Relaxed structures from a DFT study of Au on Ga's site in InGaZnO4 (P2/m)

They can include metastable forms and reference structures, such as a clean host or a free molecule. Learned potentials proposed many of the starting structures, and made any amorphous part.

A periodic cell (AuGa23In24O96Zn24, charge -1, net moment 1 μB), relaxed in DD-r2SCAN (24.7% exact exchange):
168
Lattice="-9.4467 3.2725 -8.5453 -1.9887 -9.8174 8.5453 -7.7065 6.545 8.5453" pbc="T T T"
O -11.388 4.926 -5.375
O -8.551 3.269 -5.258
In -7.58 1.634 -4.272
In -10.428 -0.012 -4.23
In -10.429 3.285 -4.234
O -6.629 -0.004 -3.279
O -12.332 3.287 -3.262
O -9.491 -1.644 -3.142
O -9.474 1.636 -3.128
Zn -12.365 0.021 -1.295
Zn -6.65 0.015 -1.298
Ga -3.804 1.68 -1.269
Zn -12.36 3.28 -1.294
Zn -6.661 3.276 -1.316
Zn -12.364 6.543 -1.31
Ga -9.486 -1.64 -1.212
Ga -9.493 1.642 -1.21
Ga -9.497 4.907 -1.22
Ga -15.203 8.177 -1.238
O -4.703 0.076 -1.134
O -10.399 -3.273 -1.027
O -10.395 -0.001 -1.02
O -10.398 3.277 -1.038
O -7.651 -1.636 -0.919
O -7.666 1.649 -0.91
O -13.389 1.652 -0.919
O -13.37 4.911 -0.933
O -4.13 -1.637 0.741
O -9.46 -4.9 0.907
O -9.471 -1.641 0.915
O -0.865 0.337 0.88
O -9.494 1.65 0.922
O -3.767 1.666 0.922
O -15.163 4.886 0.919
O -9.488 4.906 0.927
O -15.196 8.176 0.919
O -6.76 -3.295 1.017
O -12.471 -3.196 1.015
O -12.463 0.028 1.029
O -6.777 0.024 1.04
O -12.45 3.277 1.026
O -6.762 3.278 1.049
O -12.455 6.54 1.031
Ga -7.644 -4.917 1.214
Ga -13.385 -1.591 1.211
Ga -7.627 -1.641 1.207
Au -1.793 -1.644 1.207
Ga -7.665 1.647 1.24
Ga -13.377 1.657 1.223
Ga -13.349 4.907 1.241
Zn -10.465 -6.538 1.318
Zn -10.504 -3.282 1.28
Zn -4.787 -3.312 1.307
Zn -10.489 -0.004 1.292
Zn -4.795 0.037 1.303
Zn -10.497 3.277 1.345
Zn -16.178 6.525 1.316
O -7.652 -4.908 3.147
O -13.383 -1.628 3.142
O -7.638 -1.648 3.139
O -13.383 1.652 3.143
O -13.378 8.168 3.147
O -7.664 1.644 3.169
O -13.357 4.908 3.167
O -7.671 4.906 3.189
O -10.545 -3.281 3.257
O -4.809 -3.273 3.28
O -1.892 -1.637 3.279
O -10.529 -0.007 3.257
O -4.809 0 3.276
O -16.271 3.282 3.258
O -10.535 3.277 3.309
O -4.834 3.271 3.273
O -16.262 6.545 3.285
O -10.536 6.532 3.308
In -6.714 -6.54 4.231
In -9.566 -1.646 4.244
In -12.435 -0.005 4.231
In -9.567 -4.91 4.263
In -3.85 -4.909 4.273
In -12.43 -3.266 4.269
In -6.704 -3.272 4.262
In -15.295 -1.632 4.252
In -3.842 -1.634 4.281
In -6.704 -0.005 4.251
In -15.295 1.641 4.257
In -9.571 1.626 4.307
In -3.853 1.642 4.274
In -12.43 3.273 4.311
In -6.717 3.268 4.302
In -15.288 4.907 4.262
In -9.576 4.905 4.35
In -12.43 6.543 4.308
O -14.321 0.001 5.246
O -8.584 -0.036 5.247
O -5.792 -8.142 5.344
O -8.594 -6.543 5.259
O -2.873 -6.53 5.268
O -14.319 -3.258 5.263
O -8.596 -3.278 5.253
O -2.885 -3.279 5.288
O -11.509 1.591 5.337
O -14.342 3.273 5.257
O -8.598 3.257 5.312
O -11.478 -4.898 5.391
O -5.774 -4.906 5.378
O -11.486 -1.64 5.366
O -5.763 -1.638 5.387
O -5.762 1.617 5.381
O -17.2 1.651 5.382
O -11.498 4.908 5.423
Zn -2.923 -6.505 7.241
Zn -8.646 -3.293 7.226
Zn -8.644 -0.05 7.225
Zn -14.361 -0.011 7.215
Zn -14.352 3.26 7.241
Ga -5.782 -4.892 7.304
Ga -11.491 -1.658 7.298
Ga -5.773 -1.629 7.315
Ga -17.197 1.632 7.318
Ga -11.505 1.589 7.273
Ga -5.754 1.633 7.317
Zn -8.636 3.197 7.313
Zn -8.641 6.611 7.318
O -12.404 3.194 7.398
Ga -11.55 4.907 7.387
O -3.987 -8.094 7.521
O -6.696 -6.51 7.518
O -12.393 -3.284 7.502
O -6.685 -3.26 7.508
O -18.066 -0.008 7.46
O -12.407 -0.04 7.509
O -6.677 0.003 7.516
O -9.699 1.54 7.503
O -6.625 3.27 7.464
O -9.661 -4.916 7.62
O -3.956 -4.87 7.618
O -9.669 -1.679 7.605
O -15.36 -1.641 7.627
O -15.364 1.621 7.603
O -9.661 4.903 7.613
O -8.565 2.923 9.416
O -5.769 -4.889 9.47
O -11.481 -1.663 9.47
O -5.761 -1.632 9.461
O -11.467 1.607 9.456
O -8.748 -3.301 9.584
O -8.752 -0.085 9.571
O -14.454 -0.008 9.585
Ga -3.936 -8.084 9.791
Zn -6.784 -6.529 9.842
Ga -9.653 -4.92 9.809
Zn -6.785 -3.259 9.848
Ga -9.66 -1.687 9.791
Ga -15.356 -1.644 9.766
Zn -12.489 -0.02 9.836
Zn -6.786 0.011 9.828
Ga -9.652 1.535 9.796
Zn -12.491 -3.284 9.887
O -9.658 -1.657 11.72
O -9.644 1.627 11.716
O -6.831 -3.263 11.817
O -12.515 0.001 11.81
In -8.701 -0.005 12.817
In -8.71 -3.275 12.855
In -11.563 -1.636 12.853
O -7.739 -4.911 13.919
O -10.592 -3.266 13.862

A periodic cell (AuGa23In24O96Zn24, charge +1, net moment 1 μB), relaxed in r2SCAN:
168
Lattice="-9.5138 3.2959 -8.5977 -2.0024 -9.8877 8.5977 -7.7605 6.5918 8.5977" pbc="T T T"
O -11.48 4.981 -5.394
O -8.614 3.305 -5.319
In -7.631 1.647 -4.309
In -10.48 3.333 -4.256
In -10.478 -0.036 -4.248
O -6.652 -0.004 -3.286
O -12.398 3.276 -3.311
O -9.545 -1.67 -3.153
O -9.548 1.649 -3.17
Zn -12.451 0.026 -1.314
Zn -6.693 0.005 -1.309
Ga -3.826 1.683 -1.253
Zn -12.449 3.292 -1.313
Zn -6.706 3.302 -1.324
Zn -12.468 6.593 -1.293
Ga -9.558 -1.646 -1.208
Ga -9.558 1.651 -1.224
Ga -9.568 4.948 -1.22
Ga -15.35 8.233 -1.223
O -10.486 -3.289 -1.02
O -10.477 0.004 -1.047
O -4.705 0.013 -1.025
O -10.478 3.297 -1.049
O -7.704 -1.645 -0.914
O -13.48 1.661 -0.936
O -7.709 1.65 -0.923
O -13.473 4.931 -0.935
O -9.546 -4.918 0.926
O -9.545 -1.635 0.918
O -3.884 -1.64 0.858
O -9.552 1.65 0.916
O -3.828 1.695 0.928
O -15.294 4.909 0.936
O -9.562 4.938 0.928
O -15.346 8.231 0.937
O -6.775 -3.295 1.023
O -12.559 -3.224 1.025
O -12.543 0.027 1.029
O -6.781 0.009 1.03
O -1.023 0.249 1.006
O -12.54 3.294 1.032
O -6.8 3.296 1.037
O -12.562 6.585 1.029
Ga -7.697 -4.939 1.223
Au -1.665 -1.652 1.176
Ga -13.476 -1.593 1.237
Ga -7.692 -1.644 1.221
Ga -13.467 1.661 1.237
Ga -7.705 1.65 1.227
Ga -13.451 4.932 1.24
Zn -10.547 -6.559 1.308
Zn -10.578 -3.275 1.306
Zn -4.808 -3.333 1.298
Zn -10.571 0.007 1.309
Zn -4.814 0.047 1.3
Zn -10.572 3.29 1.314
Zn -16.3 6.546 1.318
O -7.7 -4.935 3.161
O -13.481 -1.631 3.178
O -7.7 -1.648 3.158
O -1.807 -1.649 3.166
O -7.71 1.647 3.171
O -13.474 1.655 3.177
O -13.447 4.938 3.189
O -7.714 4.936 3.178
O -13.476 8.233 3.165
O -10.627 -3.29 3.282
O -4.831 -3.284 3.272
O -10.62 0 3.286
O -4.833 -0.001 3.275
O -16.375 3.29 3.302
O -10.614 3.291 3.296
O -4.861 3.304 3.298
O -16.368 6.575 3.29
O -10.621 6.584 3.293
In -6.765 -6.587 4.285
In -9.63 -4.931 4.284
In -3.881 -4.946 4.309
In -12.52 -3.271 4.32
In -6.752 -3.29 4.286
In -15.405 -1.643 4.314
In -9.637 -1.648 4.288
In -3.885 -1.644 4.3
In -12.525 0.002 4.296
In -6.755 -0.003 4.283
In -15.396 1.645 4.311
In -9.64 1.637 4.3
In -3.882 1.657 4.316
In -12.51 3.291 4.308
In -6.762 3.291 4.298
In -15.383 4.931 4.308
In -9.63 4.939 4.282
In -12.515 6.591 4.302
O -8.666 -6.586 5.294
O -2.907 -6.595 5.316
O -14.427 -3.284 5.327
O -8.655 -3.292 5.295
O -2.885 -3.268 5.287
O -14.425 0 5.321
O -8.653 -0.011 5.297
O -14.405 3.293 5.324
O -8.667 3.29 5.317
O -5.83 -8.237 5.411
O -11.552 -4.921 5.432
O -5.807 -4.933 5.41
O -11.565 -1.639 5.426
O -5.803 -1.644 5.414
O -17.328 1.635 5.443
O -11.579 1.643 5.419
O -5.81 1.638 5.423
O -11.518 4.942 5.469
Zn -2.949 -6.545 7.294
Zn -8.703 -3.31 7.274
Zn -8.704 -0.052 7.276
Zn -14.476 -0.012 7.297
Zn -8.677 3.166 7.267
Zn -14.45 3.296 7.299
Zn -8.682 6.713 7.269
Ga -5.816 -4.925 7.356
Ga -11.576 -1.66 7.367
Ga -5.813 -1.648 7.364
Ga -11.582 1.613 7.352
Ga -5.803 1.625 7.367
Ga -17.323 1.659 7.381
Ga -11.559 4.945 7.379
O -3.997 -8.176 7.639
O -6.739 -6.565 7.551
O -12.494 -3.301 7.57
O -6.734 -3.286 7.555
O -18.245 0.009 7.601
O -12.501 -0.021 7.572
O -6.734 -0.008 7.57
O -9.749 1.574 7.641
O -12.459 3.283 7.579
O -6.724 3.27 7.592
O -9.725 -4.947 7.678
O -3.971 -4.9 7.654
O -15.507 -1.653 7.691
O -9.732 -1.68 7.675
O -15.474 1.651 7.68
O -9.607 4.938 7.742
O -5.802 -4.927 9.515
O -11.564 -1.666 9.53
O -5.796 -1.655 9.52
O -11.581 1.607 9.532
O -8.792 -3.321 9.641
O -8.796 -0.072 9.643
O -14.572 -0.01 9.629
O -8.774 3.042 9.603
Ga -9.716 -4.954 9.827
Ga -15.487 -1.656 9.824
Ga -9.721 -1.7 9.839
Ga -4.014 -8.094 9.88
Zn -6.846 -6.547 9.914
Zn -12.59 -3.306 9.908
Zn -6.824 -3.289 9.914
Zn -12.608 -0.04 9.907
Zn -6.821 -0.021 9.917
Ga -9.765 1.501 9.885
O -9.723 -1.668 11.786
O -9.72 1.617 11.806
O -6.865 -3.296 11.897
O -12.62 -0.002 11.887
In -8.766 -3.304 12.901
In -11.649 -1.647 12.901
In -8.761 -0.023 12.921
O -10.675 -3.305 13.918
O -7.833 -4.949 14.039

A periodic cell (AuGa23In24O96Zn24), relaxed in r2SCAN:
168
Lattice="-9.5138 3.2959 -8.5977 -2.0024 -9.8877 8.5977 -7.7605 6.5918 8.5977" pbc="T T T"
O -11.481 4.979 -5.398
O -8.603 3.302 -5.317
In -10.476 -0.029 -4.263
In -7.626 1.644 -4.313
In -10.478 3.325 -4.268
O -6.669 -0.004 -3.287
O -12.396 3.273 -3.314
O -9.55 -1.665 -3.158
O -9.54 1.648 -3.167
Zn -12.449 0.03 -1.323
Zn -6.693 0.014 -1.299
Ga -3.831 1.695 -1.262
Zn -12.448 3.292 -1.319
Zn -6.706 3.303 -1.327
Zn -12.464 6.588 -1.296
Ga -9.555 -1.648 -1.214
Ga -9.56 1.655 -1.228
Ga -9.568 4.944 -1.223
Ga -15.34 8.232 -1.22
O -4.724 0.065 -1.12
O -10.479 3.299 -1.053
O -10.484 -3.291 -1.027
O -10.476 0.004 -1.039
O -7.702 -1.646 -0.922
O -13.477 1.661 -0.93
O -7.716 1.662 -0.921
O -13.466 4.929 -0.946
O -4.047 -1.644 0.775
O -9.547 -4.923 0.92
O -9.545 -1.642 0.913
O -9.562 1.66 0.92
O -3.835 1.69 0.924
O -15.278 4.909 0.938
O -9.563 4.938 0.929
O -15.328 8.231 0.931
O -6.799 -3.31 1.017
O -12.562 -3.226 1.022
O -12.545 0.029 1.035
O -6.809 0.02 1.031
O -0.996 0.276 0.986
O -12.536 3.297 1.03
O -6.805 3.301 1.045
O -12.554 6.58 1.024
Ga -7.703 -4.946 1.219
Au -1.588 -1.652 1.171
Ga -13.475 -1.595 1.229
Ga -7.687 -1.648 1.212
Ga -13.465 1.665 1.241
Ga -7.714 1.655 1.23
Zn -10.551 -6.568 1.305
Zn -10.58 -3.284 1.297
Zn -4.816 -3.31 1.299
Zn -10.567 0.003 1.297
Zn -4.823 0.019 1.298
Zn -10.575 3.295 1.337
Ga -13.442 4.931 1.263
Zn -16.301 6.549 1.309
O -7.702 -4.938 3.162
O -7.695 -1.653 3.155
O -13.481 -1.636 3.171
O -1.787 -1.649 3.172
O -13.47 1.664 3.178
O -7.713 1.652 3.176
O -13.432 4.938 3.206
O -7.722 4.94 3.189
O -13.466 8.222 3.169
O -10.623 -3.297 3.276
O -4.835 -3.291 3.281
O -10.608 -0.009 3.272
O -4.838 0.007 3.283
O -16.38 3.293 3.29
O -10.617 3.298 3.315
O -4.863 3.304 3.297
O -16.361 6.575 3.284
O -10.622 6.578 3.311
In -6.76 -6.585 4.268
In -9.627 -4.937 4.283
In -3.878 -4.942 4.304
In -12.519 -3.279 4.311
In -6.748 -3.29 4.286
In -9.633 -1.653 4.277
In -15.404 -1.644 4.309
In -3.87 -1.643 4.267
In -12.521 -0.003 4.274
In -6.751 -0.004 4.279
In -15.396 1.647 4.3
In -9.637 1.633 4.303
In -3.88 1.655 4.313
In -6.763 3.291 4.306
In -15.382 4.933 4.299
In -9.636 4.939 4.325
In -12.504 3.293 4.362
In -12.507 6.588 4.358
O -8.659 -6.588 5.292
O -2.902 -6.587 5.312
O -14.424 -3.285 5.321
O -8.653 -3.295 5.294
O -2.882 -3.265 5.285
O -14.421 -0.001 5.306
O -8.647 -0.022 5.292
O -14.428 3.292 5.315
O -8.661 3.282 5.329
O -5.815 -8.203 5.394
O -11.55 -4.926 5.427
O -5.806 -4.933 5.41
O -11.562 -1.647 5.415
O -5.794 -1.644 5.413
O -17.328 1.642 5.433
O -11.567 1.605 5.397
O -5.808 1.637 5.423
O -11.514 4.942 5.506
Zn -2.948 -6.545 7.29
Zn -8.703 -3.313 7.273
Zn -8.703 -0.054 7.272
Zn -14.473 -0.016 7.284
Ga -11.586 1.6 7.34
Zn -8.683 3.173 7.292
Zn -14.448 3.286 7.304
Zn -8.69 6.706 7.292
Ga -5.816 -4.921 7.352
Ga -11.575 -1.669 7.356
Ga -5.809 -1.645 7.357
Ga -5.795 1.628 7.367
Ga -17.323 1.653 7.374
O -12.479 3.231 7.476
Ga -11.6 4.944 7.466
O -4.002 -8.163 7.626
O -6.743 -6.552 7.554
O -12.49 -3.306 7.561
O -6.734 -3.281 7.556
O -18.235 0.004 7.58
O -12.502 -0.039 7.567
O -6.731 -0.005 7.572
O -9.752 1.56 7.618
O -6.709 3.27 7.58
O -9.726 -4.947 7.676
O -3.97 -4.895 7.653
O -15.493 -1.657 7.682
O -9.733 -1.685 7.67
O -15.477 1.636 7.667
O -9.593 4.939 7.748
O -5.804 -4.926 9.516
O -11.566 -1.674 9.532
O -5.795 -1.652 9.522
O -11.586 1.612 9.516
O -8.794 -3.322 9.641
O -8.803 -0.072 9.638
O -14.57 -0.013 9.634
O -8.746 3.014 9.575
Ga -9.72 -4.953 9.84
Ga -15.478 -1.662 9.83
Ga -9.723 -1.698 9.839
Ga -4.02 -8.107 9.868
Zn -6.845 -6.556 9.91
Zn -12.589 -3.309 9.929
Zn -6.824 -3.287 9.912
Zn -12.602 -0.032 9.895
Zn -6.826 -0.012 9.906
Ga -9.772 1.514 9.872
O -9.722 -1.668 11.784
O -9.721 1.621 11.798
O -6.869 -3.295 11.893
O -12.61 0.005 11.875
In -8.767 -3.302 12.91
In -11.646 -1.643 12.9
In -8.761 -0.017 12.912
O -10.67 -3.293 13.928
O -7.824 -4.948 14.035

A periodic cell (AuGa23In24O96Zn24, charge -1, net moment 1 μB), relaxed in r2SCAN:
168
Lattice="-9.5138 3.2959 -8.5977 -2.0024 -9.8877 8.5977 -7.7605 6.5918 8.5977" pbc="T T T"
O -11.465 4.954 -5.419
O -8.611 3.289 -5.293
In -10.504 -0.013 -4.26
In -7.634 1.646 -4.292
In -10.505 3.308 -4.265
O -6.675 -0.005 -3.292
O -12.419 3.312 -3.275
O -9.558 -1.656 -3.16
O -9.549 1.647 -3.148
Zn -12.452 0.019 -1.297
Zn -6.703 0.019 -1.302
Ga -3.831 1.691 -1.271
Zn -12.447 3.305 -1.299
Zn -6.709 3.301 -1.319
Zn -12.447 6.589 -1.321
Ga -9.554 -1.653 -1.218
Ga -9.564 1.654 -1.216
Ga -9.564 4.942 -1.225
Ga -15.299 8.236 -1.246
O -4.746 0.079 -1.138
O -10.475 -3.299 -1.028
O -10.473 -0.001 -1.02
O -10.476 3.301 -1.038
O -7.701 -1.647 -0.922
O -13.481 1.664 -0.924
O -7.721 1.663 -0.917
O -13.457 4.949 -0.935
O -4.206 -1.65 0.742
O -9.527 -4.939 0.909
O -9.54 -1.654 0.919
O -0.838 0.336 0.863
O -9.566 1.662 0.926
O -3.792 1.674 0.924
O -15.269 4.925 0.92
O -9.556 4.941 0.933
O -15.298 8.235 0.919
O -6.804 -3.32 1.019
O -12.551 -3.224 1.015
O -12.545 0.027 1.028
O -6.824 0.028 1.043
O -12.531 3.3 1.027
O -6.804 3.301 1.049
O -12.533 6.587 1.035
Ga -7.697 -4.954 1.218
Ga -7.68 -1.653 1.213
Au -1.913 -1.656 1.226
Ga -13.476 -1.607 1.212
Ga -13.468 1.667 1.225
Ga -7.722 1.661 1.248
Ga -13.439 4.943 1.242
Zn -10.529 -6.592 1.329
Zn -10.575 -3.31 1.283
Zn -4.825 -3.349 1.322
Zn -10.562 -0.006 1.297
Zn -4.834 0.05 1.314
Zn -10.57 3.301 1.35
Zn -16.282 6.579 1.327
O -7.707 -4.943 3.165
O -7.692 -1.659 3.157
O -13.475 -1.641 3.155
O -13.477 1.662 3.158
O -7.721 1.66 3.191
O -13.451 4.943 3.182
O -7.725 4.941 3.208
O -13.472 8.228 3.164
O -10.616 -3.306 3.269
O -4.845 -3.297 3.299
O -1.928 -1.649 3.297
O -10.601 -0.005 3.271
O -4.845 -0.002 3.292
O -16.383 3.307 3.268
O -10.608 3.301 3.323
O -4.869 3.292 3.283
O -16.376 6.595 3.301
O -10.607 6.58 3.323
In -6.76 -6.587 4.258
In -9.635 -4.946 4.291
In -3.876 -4.945 4.299
In -12.516 -3.292 4.289
In -6.753 -3.297 4.292
In -9.634 -1.658 4.27
In -15.4 -1.644 4.27
In -3.878 -1.646 4.323
In -12.521 -0.006 4.256
In -6.753 -0.004 4.28
In -9.638 1.64 4.337
In -15.403 1.653 4.28
In -3.878 1.653 4.295
In -12.519 3.295 4.333
In -6.763 3.292 4.336
In -15.396 4.943 4.288
In -12.518 6.592 4.329
In -9.642 4.94 4.372
O -8.653 -6.589 5.3
O -2.89 -6.576 5.307
O -14.417 -3.283 5.296
O -8.659 -3.301 5.294
O -2.905 -3.305 5.33
O -14.42 0 5.281
O -8.646 -0.034 5.289
O -14.443 3.296 5.294
O -5.831 -8.2 5.382
O -11.559 -4.934 5.425
O -5.814 -4.943 5.417
O -11.566 -1.653 5.401
O -5.809 -1.649 5.428
O -11.589 1.603 5.374
O -5.799 1.626 5.417
O -17.318 1.667 5.415
O -8.662 3.285 5.362
O -11.581 4.944 5.455
Zn -2.942 -6.555 7.289
Zn -8.708 -3.316 7.276
Ga -11.571 -1.67 7.346
Zn -14.458 -0.01 7.258
Zn -8.705 -0.048 7.275
Ga -11.587 1.602 7.322
Zn -14.457 3.281 7.287
Ga -5.823 -4.927 7.354
Ga -5.816 -1.639 7.37
Ga -17.316 1.641 7.364
Ga -5.792 1.648 7.366
O -12.501 3.214 7.443
Zn -8.694 3.227 7.372
Ga -11.653 4.942 7.419
Zn -8.699 6.649 7.376
O -18.188 -0.012 7.494
O -6.666 3.298 7.5
O -4.013 -8.154 7.575
O -6.749 -6.558 7.573
O -12.483 -3.308 7.554
O -6.738 -3.284 7.561
O -12.497 -0.04 7.56
O -6.729 0.007 7.57
O -15.467 1.63 7.65
O -9.766 1.553 7.56
O -9.725 -4.95 7.671
O -3.98 -4.908 7.667
O -15.455 -1.654 7.675
O -9.733 -1.689 7.655
O -9.756 4.937 7.685
O -5.811 -4.924 9.525
O -11.562 -1.674 9.525
O -5.803 -1.643 9.514
O -11.548 1.622 9.511
O -8.592 2.946 9.453
O -8.804 -3.323 9.638
O -8.808 -0.083 9.628
O -14.545 -0.007 9.641
Ga -3.951 -8.158 9.834
Ga -15.455 -1.655 9.822
Ga -9.726 -1.696 9.849
Ga -9.708 1.561 9.84
Zn -6.828 -6.578 9.898
Ga -9.718 -4.955 9.867
Zn -12.574 -3.306 9.944
Zn -6.832 -3.282 9.905
Zn -12.57 -0.019 9.895
Zn -6.833 0.016 9.883
O -9.727 -1.672 11.792
O -9.711 1.645 11.779
O -6.879 -3.285 11.881
O -12.6 0 11.877
In -8.77 -3.298 12.941
In -11.643 -1.649 12.937
In -8.761 -0.003 12.889
O -7.783 -4.946 14.001
O -10.669 -3.294 13.965
